Relaxed surfaces of Rh2PtSn (R-3m)

Miller indices refer to the conventional cell with roughly a = 5.6 Å, c = 40.8 Å. A slab's termination, or an adsorbate's site, needn't be the most stable one. Unless it was free, the lattice is the bulk crystal's, which may come from another functional.

A (0001) slab (6 Pt, 12 Rh and 6 Sn atoms), relaxed in r2SCAN:
24
Lattice="5.6333 0 0 -2.8166 4.8786 0 0 0 25.594" pbc="T T F"
Sn 0 0 7.165
Pt 2.817 0.007 7.221
Pt 1.414 2.436 7.221
Pt 4.219 2.436 7.221
Sn 2.817 1.626 9.498
Rh 0 1.681 9.489
Rh -1.361 4.038 9.489
Rh 1.361 4.038 9.489
Sn 0 0 11.653
Rh -1.377 2.457 11.705
Rh 1.377 2.457 11.705
Rh 0 4.843 11.705
Sn 2.817 1.626 13.941
Rh 0 1.662 13.889
Rh -1.377 4.047 13.889
Rh 1.377 4.047 13.889
Sn 0 0 16.096
Rh -1.361 2.467 16.105
Rh 1.361 2.467 16.105
Rh 0 4.824 16.105
Pt 0 1.619 18.373
Sn 2.817 1.626 18.429
Pt -1.414 4.069 18.373
Pt 1.414 4.069 18.373

A (10-11) slab (18 Pt, 36 Rh and 18 Sn atoms), relaxed in r2SCAN:
72
Lattice="5.6333 0 0 -2.8166 13.6536 0 0 0 28.0443" pbc="T T F"
Sn 2.817 3.177 7.254
Rh 0 3.171 7.429
Sn 0 12.384 7.737
Pt 1.417 5.54 7.761
Pt 4.217 5.54 7.761
Sn 0 7.956 8.03
Rh 2.817 12.401 7.957
Rh 1.394 1.022 8.305
Rh 4.239 1.022 8.305
Pt 2.817 7.896 8.262
Rh -1.419 10.256 8.776
Rh 1.419 10.256 8.776
Rh 1.363 3.419 9.64
Rh 4.27 3.419 9.64
Sn 2.817 5.707 10.142
Rh -1.43 12.674 10.142
Rh 1.43 12.674 10.142
Pt 0 5.773 10.21
Rh 0 1.281 10.629
Pt -1.39 8.164 10.62
Pt 1.39 8.164 10.62
Sn 2.817 1.343 10.673
Rh 2.817 10.505 11.087
Sn 0 10.579 11.148
Sn 0 3.669 12.07
Rh 2.817 3.724 12.104
Sn 2.817 12.902 12.547
Pt 1.42 6.093 12.585
Pt 4.214 6.093 12.585
Rh 0 12.98 12.584
Pt 0 8.484 13.034
Sn 2.817 8.566 13.036
Rh 1.433 1.565 13.091
Rh 4.2 1.565 13.091
Rh -1.358 10.842 13.596
Rh 1.358 10.842 13.596
Rh 1.459 3.973 14.448
Rh 4.174 3.973 14.448
Sn 0 6.25 15.009
Pt 2.817 6.332 15.011
Rh -1.383 13.251 14.954
Rh 1.383 13.251 14.954
Rh 2.817 1.835 15.461
Sn 0 1.914 15.497
Pt -1.397 8.723 15.459
Pt 1.397 8.723 15.459
Rh 0 11.092 15.94
Sn 2.817 11.146 15.975
Sn 2.817 4.236 16.896
Rh 0 4.31 16.957
Pt 1.427 6.652 17.424
Pt 4.206 6.652 17.424
Sn 0 13.472 17.371
Rh 2.817 13.535 17.415
Pt 2.817 9.042 17.835
Rh 1.387 2.141 17.902
Rh 4.247 2.141 17.902
Sn 0 9.109 17.903
Rh -1.453 11.397 18.404
Rh 1.453 11.397 18.404
Rh 1.398 4.56 19.268
Rh 4.236 4.56 19.268
Rh 1.394 0.14 19.739
Rh 4.239 0.14 19.739
Pt 0 6.92 19.782
Sn 2.817 6.86 20.014
Rh 0 2.415 20.087
Sn 2.817 2.432 20.307
Pt -1.4 9.275 20.284
Pt 1.4 9.275 20.284
Rh 2.817 11.644 20.616
Sn 0 11.639 20.791
